Relaxed structures from a DFT study of an adlayer of TaCp on N-terminated ε-TaN(10-11)

They can include metastable forms and reference structures, such as a clean host or a free molecule. Learned potentials proposed many of the starting structures, and made any amorphous part.

A slab (C20H20N84Ta88), relaxed in rev-vdW-DF2 with the first 98 atoms held:
212
Lattice="14.9646 0 0 -5.2147 13.088 0 0 0 27.5" pbc="T T F"
N 11.251 1.442 6
N 1.955 3.312 6
N 7.623 5.182 6
N -1.673 7.051 6
N 3.996 8.921 6
N 9.664 10.791 6
N 0.368 12.661 6
Ta 7.607 0.112 6.553
Ta 13.276 1.981 6.553
Ta 3.98 3.851 6.553
Ta 9.648 5.721 6.553
Ta 0.352 7.59 6.553
Ta 6.02 9.46 6.553
Ta -3.276 11.33 6.553
N 3.023 0.073 6.961
Ta 1.599 1.541 6.961
N 8.692 1.943 6.961
Ta 7.267 3.411 6.961
N -0.604 3.812 6.961
Ta -2.029 5.281 6.961
N 5.064 5.682 6.961
Ta 3.64 7.15 6.961
N 10.732 7.552 6.961
Ta 9.308 9.02 6.961
N 1.436 9.422 6.961
Ta 0.012 10.89 6.961
N 7.105 11.291 6.961
Ta 5.68 12.76 6.961
Ta 4.886 1.101 7.369
Ta 10.555 2.971 7.369
Ta 1.259 4.841 7.369
Ta 6.927 6.711 7.369
Ta -2.369 8.58 7.369
Ta 3.3 10.45 7.369
Ta 8.968 12.32 7.369
N -0.182 1.239 7.922
N 5.487 3.109 7.922
N 11.155 4.979 7.922
N 1.859 6.848 7.922
N 7.527 8.718 7.922
N -1.769 10.588 7.922
N 3.9 12.457 7.922
N 6.716 0.673 8.447
N 12.385 2.542 8.447
N 3.089 4.412 8.447
N 8.757 6.282 8.447
N -0.539 8.151 8.447
N 5.129 10.021 8.447
N -4.167 11.891 8.447
Ta 8.741 1.212 9
Ta -0.555 3.081 9
Ta 5.113 4.951 9
Ta 10.782 6.821 9
Ta 1.486 8.69 9
Ta 7.154 10.56 9
Ta -2.142 12.43 9
Ta 12.029 0.772 9.408
N 4.157 1.173 9.408
Ta 2.733 2.641 9.408
N 9.826 3.043 9.408
Ta 8.401 4.511 9.408
N 0.529 4.912 9.408
Ta -0.895 6.381 9.408
N 6.198 6.782 9.408
Ta 4.773 8.251 9.408
N -3.098 8.652 9.408
Ta 10.442 10.12 9.408
N 2.57 10.521 9.408
Ta 1.146 11.99 9.408
N 8.239 12.391 9.408
Ta 0.352 0.332 9.816
Ta 6.02 2.201 9.816
Ta 11.689 4.071 9.816
Ta 2.393 5.941 9.816
Ta 8.061 7.811 9.816
Ta -1.235 9.68 9.816
Ta 4.433 11.55 9.816
N 10.248 0.469 10.369
N 0.952 2.339 10.369
N 6.62 4.209 10.369
N 12.289 6.078 10.369
N 2.993 7.948 10.369
N 8.661 9.818 10.369
N -0.635 11.688 10.369
N 7.85 1.772 10.894
N -1.446 3.642 10.894
N 4.223 5.512 10.894
N 9.891 7.382 10.894
N 0.595 9.251 10.894
N 6.263 11.121 10.894
N -3.033 12.991 10.894
Ta 4.206 0.442 11.447
Ta 9.875 2.312 11.447
Ta 0.579 4.181 11.447
Ta 6.247 6.051 11.447
Ta -3.049 7.921 11.447
Ta 2.619 9.79 11.447
Ta 8.288 11.66 11.447
N 14.59 0.413 11.837
N 7.337 7.889 11.84
N -1.962 9.771 11.836
N 3.712 11.631 11.834
Ta 7.508 0.003 11.857
Ta 13.166 1.869 11.86
N 5.297 2.268 11.853
Ta 3.875 3.732 11.861
N 10.968 4.142 11.86
Ta 9.553 5.613 11.861
N 1.677 6.005 11.865
Ta 0.267 7.481 11.863
Ta 5.922 9.353 11.856
Ta -3.389 11.226 11.872
Ta 1.498 1.435 12.272
Ta 7.156 3.304 12.269
Ta 12.828 5.175 12.263
Ta 3.534 7.035 12.265
Ta 9.212 8.905 12.261
Ta -0.083 10.788 12.268
Ta 5.578 12.657 12.278
N 11.381 1.568 12.825
N 2.089 3.434 12.816
N 7.758 5.314 12.792
N -1.525 7.178 12.779
N 4.143 9.038 12.792
N 9.788 10.904 12.799
N 0.516 12.78 12.808
N 3.324 0.95 13.345
N 8.965 2.853 13.337
N -0.325 4.723 13.336
N 5.333 6.57 13.349
N 11.042 8.459 13.341
N 1.734 10.302 13.324
N 7.391 12.169 13.349
Ta 5.414 1.57 13.927
Ta 11.046 3.483 13.939
Ta 1.774 5.327 13.946
Ta 7.35 7.18 13.88
Ta -1.905 9.043 13.868
Ta 3.748 10.912 13.863
Ta 9.417 12.77 13.866
N 8.474 8.97 14.245
Ta 8.538 1.061 14.291
N 0.73 1.556 14.302
Ta -0.773 2.93 14.277
N 6.452 3.416 14.332
Ta 4.939 4.754 14.277
N 12.114 5.294 14.338
Ta 10.631 6.677 14.297
N 2.83 7.135 14.344
Ta 1.367 8.526 14.308
Ta 7.025 10.4 14.337
N -0.83 10.899 14.3
Ta -2.304 12.279 14.327
N 4.817 12.775 14.323
Ta 8.322 4.516 14.598
Ta -0.994 6.359 14.589
Ta 4.67 8.229 14.607
Ta 11.999 0.675 14.694
Ta 2.697 2.522 14.682
Ta 10.37 10.027 14.69
Ta 1.137 11.873 14.682
N 12.468 2.613 15.145
N 6.813 0.716 15.161
N 3.198 4.415 15.164
N 8.79 6.392 15.275
N -0.491 8.211 15.306
N 5.147 10.094 15.285
N -4.157 11.976 15.332
Ta 0.987 0.699 16.171
Ta 8.771 8.274 16.199
Ta -0.483 10.033 16.165
Ta 5.177 11.886 16.174
H 1.837 12.079 16.928
H 12.169 1.342 16.994
H 0.291 3.672 17.099
H 2.926 3.039 17.246
C 0.967 11.468 17.229
C 11.49 0.521 17.262
H 9.485 1.571 17.345
H -0.722 12.94 17.286
C 2.089 2.366 17.453
C 0.7 2.751 17.509
C 10.091 0.708 17.61
C -0.328 11.982 17.613
H 11.473 8.078 17.753
H 2.005 9.546 17.837
C 1.101 10.148 17.847
H 7.717 11.978 17.866
C 6.7 12.358 17.888
C 10.414 8.18 17.976
H 10.138 10.411 18.002
C -0.029 1.714 18.143
C 9.703 9.418 18.087
C 2.196 1.103 18.159
H 9.73 6.059 18.166
C 9.498 7.12 18.222
H 13.861 1.702 18.308
C -1.008 10.968 18.338
C 4.453 12.659 18.349
H 3.122 0.598 18.406
C 8.339 9.102 18.377
C 8.216 7.677 18.46
H 7.534 9.814 18.521
C -0.113 9.87 18.538
C 0.894 0.716 18.582
C 5.576 11.806 18.561
H 7.303 7.124 18.665
H -2.032 11.022 18.701
H 3.446 12.482 18.722
H -0.348 8.959 19.085
H 5.544 10.857 19.095
H -4.579 12.9 19.131

A slab (C20H20N84Ta88), relaxed in rev-vdW-DF2 with the first 98 atoms held:
212
Lattice="14.9646 0 0 -5.2147 13.088 0 0 0 27.5" pbc="T T F"
N 11.251 1.442 6
N 1.955 3.312 6
N 7.623 5.182 6
N -1.673 7.051 6
N 3.996 8.921 6
N 9.664 10.791 6
N 0.368 12.661 6
Ta 7.607 0.112 6.553
Ta 13.276 1.981 6.553
Ta 3.98 3.851 6.553
Ta 9.648 5.721 6.553
Ta 0.352 7.59 6.553
Ta 6.02 9.46 6.553
Ta -3.276 11.33 6.553
N 3.023 0.073 6.961
Ta 1.599 1.541 6.961
N 8.692 1.943 6.961
Ta 7.267 3.411 6.961
N -0.604 3.812 6.961
Ta -2.029 5.281 6.961
N 5.064 5.682 6.961
Ta 3.64 7.15 6.961
N 10.732 7.552 6.961
Ta 9.308 9.02 6.961
N 1.436 9.422 6.961
Ta 0.012 10.89 6.961
N 7.105 11.291 6.961
Ta 5.68 12.76 6.961
Ta 4.886 1.101 7.369
Ta 10.555 2.971 7.369
Ta 1.259 4.841 7.369
Ta 6.927 6.711 7.369
Ta -2.369 8.58 7.369
Ta 3.3 10.45 7.369
Ta 8.968 12.32 7.369
N -0.182 1.239 7.922
N 5.487 3.109 7.922
N 11.155 4.979 7.922
N 1.859 6.848 7.922
N 7.527 8.718 7.922
N -1.769 10.588 7.922
N 3.9 12.457 7.922
N 6.716 0.673 8.447
N 12.385 2.542 8.447
N 3.089 4.412 8.447
N 8.757 6.282 8.447
N -0.539 8.151 8.447
N 5.129 10.021 8.447
N -4.167 11.891 8.447
Ta 8.741 1.212 9
Ta -0.555 3.081 9
Ta 5.113 4.951 9
Ta 10.782 6.821 9
Ta 1.486 8.69 9
Ta 7.154 10.56 9
Ta -2.142 12.43 9
Ta 12.029 0.772 9.408
N 4.157 1.173 9.408
Ta 2.733 2.641 9.408
N 9.826 3.043 9.408
Ta 8.401 4.511 9.408
N 0.529 4.912 9.408
Ta -0.895 6.381 9.408
N 6.198 6.782 9.408
Ta 4.773 8.251 9.408
N -3.098 8.652 9.408
Ta 10.442 10.12 9.408
N 2.57 10.521 9.408
Ta 1.146 11.99 9.408
N 8.239 12.391 9.408
Ta 0.352 0.332 9.816
Ta 6.02 2.201 9.816
Ta 11.689 4.071 9.816
Ta 2.393 5.941 9.816
Ta 8.061 7.811 9.816
Ta -1.235 9.68 9.816
Ta 4.433 11.55 9.816
N 10.248 0.469 10.369
N 0.952 2.339 10.369
N 6.62 4.209 10.369
N 12.289 6.078 10.369
N 2.993 7.948 10.369
N 8.661 9.818 10.369
N -0.635 11.688 10.369
N 7.85 1.772 10.894
N -1.446 3.642 10.894
N 4.223 5.512 10.894
N 9.891 7.382 10.894
N 0.595 9.251 10.894
N 6.263 11.121 10.894
N -3.033 12.991 10.894
Ta 4.206 0.442 11.447
Ta 9.875 2.312 11.447
Ta 0.579 4.181 11.447
Ta 6.247 6.051 11.447
Ta -3.049 7.921 11.447
Ta 2.619 9.79 11.447
Ta 8.288 11.66 11.447
N 10.972 4.141 11.843
N 1.665 6.029 11.835
N -1.957 9.756 11.841
N 3.709 11.627 11.839
N 14.59 0.408 11.852
Ta 13.167 1.871 11.867
N 5.3 2.27 11.86
Ta 3.891 3.745 11.86
Ta 9.557 5.606 11.854
Ta 0.235 7.483 11.867
N 7.335 7.885 11.852
Ta 5.917 9.352 11.865
Ta -3.367 11.221 11.856
Ta 2.281 13.084 11.859
Ta 1.489 1.435 12.268
Ta 7.154 3.307 12.27
Ta 12.836 5.169 12.27
Ta 3.552 7.04 12.259
Ta 9.193 8.916 12.271
Ta -0.093 10.785 12.278
Ta 5.584 12.649 12.261
N 11.377 1.551 12.798
N 2.098 3.443 12.785
N 7.777 5.312 12.803
N -1.55 7.156 12.809
N 4.13 9.037 12.788
N 9.817 10.924 12.804
N 0.499 12.78 12.826
N 3.299 0.985 13.34
N 8.957 2.816 13.344
N -0.306 4.71 13.336
N 5.384 6.584 13.337
N 10.993 8.429 13.344
N 7.414 12.197 13.331
N 1.724 10.3 13.35
Ta 5.385 1.597 13.939
Ta 10.987 3.41 13.88
Ta 1.713 5.312 13.872
Ta 7.451 7.202 13.922
Ta -1.946 9.025 13.871
Ta 3.752 10.894 13.875
Ta 9.484 12.813 13.927
Ta 8.532 1.016 14.292
Ta -0.682 2.925 14.305
N 6.444 3.429 14.332
Ta 4.976 4.81 14.297
N 12.074 5.261 14.28
Ta 10.586 6.64 14.291
N 2.802 7.143 14.254
Ta 1.331 8.526 14.325
N 8.495 9.038 14.342
Ta 7.03 10.422 14.299
N -0.865 10.899 14.296
Ta -2.344 12.291 14.293
N 4.822 12.739 14.265
N 0.797 1.55 14.355
Ta 2.636 2.641 14.597
Ta 8.329 4.469 14.611
Ta 10.367 10.093 14.613
Ta 11.987 0.671 14.675
Ta -0.932 6.285 14.694
Ta 4.739 8.162 14.673
Ta 1.103 11.881 14.703
N 6.795 0.724 15.151
N 8.829 6.322 15.164
N -4.095 11.94 15.171
N 12.431 2.615 15.272
N 3.125 4.499 15.31
N -0.522 8.249 15.279
N 5.179 10.103 15.287
Ta 12.408 4.444 16.149
Ta 5.177 11.946 16.144
Ta 3.16 6.363 16.154
Ta -0.613 10.046 16.162
H 5.644 8.162 16.864
H 12.675 0.873 16.986
H -0.419 6.627 17.04
H 1.094 12.602 17.123
H -1.614 12.878 17.142
C 4.761 7.612 17.246
C 11.846 0.217 17.305
C -1.222 5.918 17.294
C 0.371 11.804 17.33
H 11.892 7.205 17.517
H 3.177 9.179 17.483
C -1.06 12.006 17.485
H 10.089 1.603 17.59
H 5.698 5.597 17.658
C 12.399 6.266 17.727
C 3.527 8.179 17.728
H 7.762 11.384 17.674
C 10.548 0.636 17.785
H 0.015 4.079 17.762
C -0.947 4.579 17.823
C 4.842 6.256 17.77
C 6.839 11.945 17.789
C 0.691 10.573 18.048
H 1.693 10.195 18.217
C -1.593 10.895 18.199
C 11.853 5.143 18.406
C 2.816 7.16 18.415
H -2.643 10.737 18.429
C 4.727 12.616 18.435
C 12.855 4.133 18.512
C 3.649 5.997 18.497
C 5.668 11.54 18.485
C -0.515 10.044 18.582
H 10.839 5.072 18.793
H 1.818 7.255 18.839
H 5.494 10.568 18.941
H 3.721 12.6 18.851
H 12.722 3.163 18.986
H 3.391 5.068 18.998
H -0.617 9.11 19.133

A slab (C25H25N84Ta89), relaxed in rev-vdW-DF2 with the first 98 atoms held:
223
Lattice="14.9646 0 0 -5.2147 13.088 0 0 0 27.5" pbc="T T F"
N 11.251 1.442 6
N 1.955 3.312 6
N 7.623 5.182 6
N -1.673 7.051 6
N 3.996 8.921 6
N 9.664 10.791 6
N 0.368 12.661 6
Ta 7.607 0.112 6.553
Ta 13.276 1.981 6.553
Ta 3.98 3.851 6.553
Ta 9.648 5.721 6.553
Ta 0.352 7.59 6.553
Ta 6.02 9.46 6.553
Ta -3.276 11.33 6.553
N 3.023 0.073 6.961
Ta 1.599 1.541 6.961
N 8.692 1.943 6.961
Ta 7.267 3.411 6.961
N -0.604 3.812 6.961
Ta -2.029 5.281 6.961
N 5.064 5.682 6.961
Ta 3.64 7.15 6.961
N 10.732 7.552 6.961
Ta 9.308 9.02 6.961
N 1.436 9.422 6.961
Ta 0.012 10.89 6.961
N 7.105 11.291 6.961
Ta 5.68 12.76 6.961
Ta 4.886 1.101 7.369
Ta 10.555 2.971 7.369
Ta 1.259 4.841 7.369
Ta 6.927 6.711 7.369
Ta -2.369 8.58 7.369
Ta 3.3 10.45 7.369
Ta 8.968 12.32 7.369
N -0.182 1.239 7.922
N 5.487 3.109 7.922
N 11.155 4.979 7.922
N 1.859 6.848 7.922
N 7.527 8.718 7.922
N -1.769 10.588 7.922
N 3.9 12.457 7.922
N 6.716 0.673 8.447
N 12.385 2.542 8.447
N 3.089 4.412 8.447
N 8.757 6.282 8.447
N -0.539 8.151 8.447
N 5.129 10.021 8.447
N -4.167 11.891 8.447
Ta 8.741 1.212 9
Ta -0.555 3.081 9
Ta 5.113 4.951 9
Ta 10.782 6.821 9
Ta 1.486 8.69 9
Ta 7.154 10.56 9
Ta -2.142 12.43 9
Ta 12.029 0.772 9.408
N 4.157 1.173 9.408
Ta 2.733 2.641 9.408
N 9.826 3.043 9.408
Ta 8.401 4.511 9.408
N 0.529 4.912 9.408
Ta -0.895 6.381 9.408
N 6.198 6.782 9.408
Ta 4.773 8.251 9.408
N -3.098 8.652 9.408
Ta 10.442 10.12 9.408
N 2.57 10.521 9.408
Ta 1.146 11.99 9.408
N 8.239 12.391 9.408
Ta 0.352 0.332 9.816
Ta 6.02 2.201 9.816
Ta 11.689 4.071 9.816
Ta 2.393 5.941 9.816
Ta 8.061 7.811 9.816
Ta -1.235 9.68 9.816
Ta 4.433 11.55 9.816
N 10.248 0.469 10.369
N 0.952 2.339 10.369
N 6.62 4.209 10.369
N 12.289 6.078 10.369
N 2.993 7.948 10.369
N 8.661 9.818 10.369
N -0.635 11.688 10.369
N 7.85 1.772 10.894
N -1.446 3.642 10.894
N 4.223 5.512 10.894
N 9.891 7.382 10.894
N 0.595 9.251 10.894
N 6.263 11.121 10.894
N -3.033 12.991 10.894
Ta 4.206 0.442 11.447
Ta 9.875 2.312 11.447
Ta 0.579 4.181 11.447
Ta 6.247 6.051 11.447
Ta -3.049 7.921 11.447
Ta 2.619 9.79 11.447
Ta 8.288 11.66 11.447
N 14.593 0.412 11.835
N 1.673 6.018 11.849
N 7.336 7.893 11.832
N -1.964 9.77 11.829
N 3.711 11.632 11.84
Ta 7.504 0.003 11.863
Ta 13.167 1.869 11.861
N 5.294 2.275 11.859
Ta 3.87 3.74 11.869
N 10.972 4.141 11.861
Ta 9.561 5.613 11.858
Ta 0.257 7.483 11.858
Ta 5.911 9.351 11.862
Ta -3.391 11.225 11.864
Ta 1.502 1.432 12.272
Ta 7.161 3.301 12.272
Ta 12.828 5.178 12.27
Ta 3.541 7.043 12.27
Ta 9.214 8.909 12.259
Ta -0.086 10.785 12.258
Ta 5.577 12.659 12.278
N 11.384 1.569 12.825
N 2.079 3.431 12.808
N 7.772 5.31 12.784
N -1.528 7.182 12.792
N 4.133 9.029 12.801
N 9.79 10.905 12.796
N 0.505 12.788 12.808
N 8.97 2.843 13.345
N -0.339 4.716 13.349
N 5.362 6.572 13.328
N 11.034 8.454 13.334
N 1.739 10.302 13.339
N 7.391 12.167 13.346
N 3.331 0.964 13.36
Ta 5.416 1.584 13.934
Ta 11.056 3.479 13.939
Ta 1.686 5.306 13.895
Ta 7.381 7.175 13.865
Ta -1.922 9.057 13.86
Ta 3.763 10.899 13.868
Ta 9.411 12.773 13.864
N -0.823 10.865 14.238
Ta 8.521 1.05 14.302
N 0.73 1.545 14.287
Ta -0.77 2.917 14.284
N 6.471 3.421 14.345
Ta 4.978 4.789 14.294
N 12.122 5.306 14.341
Ta 10.637 6.676 14.3
N 2.778 7.145 14.289
Ta 1.309 8.544 14.319
N 8.485 8.97 14.258
Ta 7.027 10.384 14.326
Ta -2.296 12.27 14.328
N 4.813 12.774 14.318
Ta 8.323 4.507 14.594
Ta -0.989 6.399 14.616
Ta 12 0.675 14.693
Ta 2.688 2.552 14.681
Ta 4.751 8.155 14.689
Ta 10.387 10.036 14.685
Ta 1.105 11.872 14.682
N 6.793 0.691 15.182
N 12.465 2.608 15.152
N 3.127 4.496 15.261
N 8.779 6.377 15.28
N -0.54 8.29 15.292
N 5.155 10.106 15.283
N -4.171 11.979 15.306
Ta 1.056 0.709 16.15
Ta 3.208 6.323 16.161
Ta 8.828 8.25 16.199
Ta -0.577 10.167 16.196
Ta 5.181 11.898 16.167
H 12.176 1.339 17.048
H 3.189 2.925 17.008
H 5.507 8.318 17.005
C 11.511 0.507 17.312
C 2.353 2.268 17.294
H 0.549 3.626 17.281
H 5.981 5.694 17.321
C 4.736 7.583 17.294
H 9.488 1.51 17.465
C 1.003 2.688 17.598
C 5.046 6.182 17.584
H 11.49 7.501 17.555
C 10.119 0.653 17.689
C 10.503 7.85 17.845
H 10.742 10.094 17.818
H 7.773 11.969 17.796
C 2.55 0.978 17.934
C 10.096 9.228 17.942
H 2.01 10.605 17.857
C 6.751 12.328 17.869
H 3.493 0.446 17.952
C 3.484 7.87 17.964
H 2.985 8.832 17.966
C 0.951 10.453 18.049
H 0.198 12.554 18.049
H 9.389 5.946 18.218
C 9.402 7.033 18.231
H 0.732 8.222 18.17
C 0.281 9.208 18.239
C -0.017 11.493 18.15
C 0.364 1.631 18.295
C 3.987 5.649 18.371
C 8.729 9.228 18.371
C -1.101 9.47 18.434
C -1.288 10.887 18.366
C 4.512 12.565 18.388
C 8.305 7.874 18.535
H -2.236 11.402 18.483
C 5.654 11.72 18.538
C 1.326 0.603 18.552
H 14.288 1.619 18.613
C 3.013 6.669 18.563
H -1.877 8.733 18.617
H 8.117 10.105 18.556
H 3.903 4.624 18.726
H 7.312 7.548 18.838
H 3.516 12.362 18.776
H 5.654 10.745 19.023
H 2.078 6.55 19.106
H -4.085 12.774 19.105

A slab (C25H25N84Ta89), relaxed in rev-vdW-DF2 with the first 98 atoms held:
223
Lattice="14.9646 0 0 -5.2147 13.088 0 0 0 27.5" pbc="T T F"
N 11.251 1.442 6
N 1.955 3.312 6
N 7.623 5.182 6
N -1.673 7.051 6
N 3.996 8.921 6
N 9.664 10.791 6
N 0.368 12.661 6
Ta 7.607 0.112 6.553
Ta 13.276 1.981 6.553
Ta 3.98 3.851 6.553
Ta 9.648 5.721 6.553
Ta 0.352 7.59 6.553
Ta 6.02 9.46 6.553
Ta -3.276 11.33 6.553
N 3.023 0.073 6.961
Ta 1.599 1.541 6.961
N 8.692 1.943 6.961
Ta 7.267 3.411 6.961
N -0.604 3.812 6.961
Ta -2.029 5.281 6.961
N 5.064 5.682 6.961
Ta 3.64 7.15 6.961
N 10.732 7.552 6.961
Ta 9.308 9.02 6.961
N 1.436 9.422 6.961
Ta 0.012 10.89 6.961
N 7.105 11.291 6.961
Ta 5.68 12.76 6.961
Ta 4.886 1.101 7.369
Ta 10.555 2.971 7.369
Ta 1.259 4.841 7.369
Ta 6.927 6.711 7.369
Ta -2.369 8.58 7.369
Ta 3.3 10.45 7.369
Ta 8.968 12.32 7.369
N -0.182 1.239 7.922
N 5.487 3.109 7.922
N 11.155 4.979 7.922
N 1.859 6.848 7.922
N 7.527 8.718 7.922
N -1.769 10.588 7.922
N 3.9 12.457 7.922
N 6.716 0.673 8.447
N 12.385 2.542 8.447
N 3.089 4.412 8.447
N 8.757 6.282 8.447
N -0.539 8.151 8.447
N 5.129 10.021 8.447
N -4.167 11.891 8.447
Ta 8.741 1.212 9
Ta -0.555 3.081 9
Ta 5.113 4.951 9
Ta 10.782 6.821 9
Ta 1.486 8.69 9
Ta 7.154 10.56 9
Ta -2.142 12.43 9
Ta 12.029 0.772 9.408
N 4.157 1.173 9.408
Ta 2.733 2.641 9.408
N 9.826 3.043 9.408
Ta 8.401 4.511 9.408
N 0.529 4.912 9.408
Ta -0.895 6.381 9.408
N 6.198 6.782 9.408
Ta 4.773 8.251 9.408
N -3.098 8.652 9.408
Ta 10.442 10.12 9.408
N 2.57 10.521 9.408
Ta 1.146 11.99 9.408
N 8.239 12.391 9.408
Ta 0.352 0.332 9.816
Ta 6.02 2.201 9.816
Ta 11.689 4.071 9.816
Ta 2.393 5.941 9.816
Ta 8.061 7.811 9.816
Ta -1.235 9.68 9.816
Ta 4.433 11.55 9.816
N 10.248 0.469 10.369
N 0.952 2.339 10.369
N 6.62 4.209 10.369
N 12.289 6.078 10.369
N 2.993 7.948 10.369
N 8.661 9.818 10.369
N -0.635 11.688 10.369
N 7.85 1.772 10.894
N -1.446 3.642 10.894
N 4.223 5.512 10.894
N 9.891 7.382 10.894
N 0.595 9.251 10.894
N 6.263 11.121 10.894
N -3.033 12.991 10.894
Ta 4.206 0.442 11.447
Ta 9.875 2.312 11.447
Ta 0.579 4.181 11.447
Ta 6.247 6.051 11.447
Ta -3.049 7.921 11.447
Ta 2.619 9.79 11.447
Ta 8.288 11.66 11.447
N 14.592 0.414 11.837
N 1.671 6.016 11.844
N 7.338 7.898 11.836
N -1.958 9.769 11.837
N 3.711 11.625 11.836
Ta 13.164 1.869 11.865
N 5.295 2.275 11.854
Ta 3.875 3.741 11.867
N 10.972 4.138 11.861
Ta 9.564 5.612 11.86
Ta 0.254 7.482 11.858
Ta 5.911 9.353 11.867
Ta -3.379 11.228 11.872
Ta 2.291 13.086 11.856
Ta 1.504 1.44 12.271
Ta 7.156 3.303 12.264
Ta 12.826 5.172 12.267
Ta 3.544 7.037 12.259
Ta 9.214 8.915 12.267
Ta -0.083 10.789 12.278
Ta 5.574 12.651 12.27
N 11.378 1.561 12.824
N 2.087 3.434 12.81
N 7.773 5.306 12.781
N -1.53 7.175 12.794
N 4.126 9.031 12.797
N 9.801 10.902 12.804
N 0.511 12.785 12.812
N 8.966 2.849 13.337
N 5.375 6.59 13.334
N 11.03 8.454 13.337
N 1.731 10.292 13.341
N 7.393 12.169 13.342
N 3.323 0.985 13.353
N -0.338 4.707 13.351
Ta 5.406 1.589 13.932
Ta 11.052 3.46 13.939
Ta 1.698 5.298 13.885
Ta 7.393 7.167 13.873
Ta -1.924 9.054 13.872
Ta 3.759 10.892 13.867
Ta 9.413 12.768 13.864
Ta 8.54 1.05 14.277
N 0.728 1.558 14.282
Ta -0.784 2.912 14.293
N 6.456 3.42 14.342
Ta 4.978 4.806 14.291
N 12.121 5.271 14.343
Ta 10.662 6.667 14.303
N 2.803 7.104 14.251
Ta 1.353 8.526 14.33
N 8.463 9.014 14.29
Ta 7.002 10.398 14.323
N -0.831 10.911 14.327
Ta -2.296 12.306 14.32
N 4.819 12.758 14.294
Ta 8.298 4.495 14.592
Ta -0.998 6.361 14.606
Ta 11.986 0.662 14.688
Ta 2.681 2.572 14.691
Ta 4.708 8.154 14.688
Ta 10.404 10.041 14.698
Ta 1.144 11.89 14.683
N 6.813 0.739 15.146
N 12.447 2.576 15.176
N 3.156 4.533 15.259
N 8.809 6.34 15.3
N -0.532 8.229 15.292
N 5.154 10.096 15.326
N -4.135 12.007 15.3
Ta 0.96 0.738 16.152
Ta 3.108 6.399 16.201
Ta 8.842 8.179 16.162
Ta -0.459 10.014 16.175
Ta 5.097 11.924 16.172
H 1.709 12.254 16.942
H 0.073 3.678 16.998
H -3.986 10.346 17.04
H 2.749 3.195 17.134
H -0.918 12.966 17.137
H 11.42 1.655 17.209
C 0.866 11.602 17.224
C 1.955 2.468 17.336
C 10.222 9.593 17.308
C 0.539 2.78 17.405
C 11.002 0.701 17.53
C -0.474 12.053 17.526
H 8.788 1.119 17.614
H 11.531 7.763 17.572
H 5.841 6.701 17.696
C 10.564 8.232 17.73
H 8.347 10.789 17.702
C 9.616 0.438 17.799
C 8.901 9.87 17.846
C 4.786 6.611 17.946
H 1.987 9.781 17.946
C 1.05 10.326 17.91
H 7.62 12.57 17.949
H 4.113 8.75 17.98
C 6.537 12.647 17.989
C 2.144 1.244 18.107
C -0.116 1.733 18.105
H 4.511 4.402 18.15
C 3.866 7.695 18.089
C 4.081 5.4 18.199
H 13.777 1.666 18.274
C -1.123 11.037 18.273
H 3.103 0.818 18.379
C 2.588 7.139 18.397
C 4.307 12.226 18.4
C 2.724 5.715 18.475
C 9.464 7.708 18.462
C 8.43 8.689 18.487
C 5.628 11.708 18.54
C 0.867 0.811 18.57
H 1.667 7.689 18.567
C -0.175 10.005 18.562
H -2.162 11.05 18.598
H 1.933 5.01 18.718
H 3.392 11.749 18.743
H 9.392 6.704 18.875
H 7.448 8.56 18.939
H 5.887 10.731 18.947
H -0.384 9.111 19.147
H -4.548 12.999 19.15
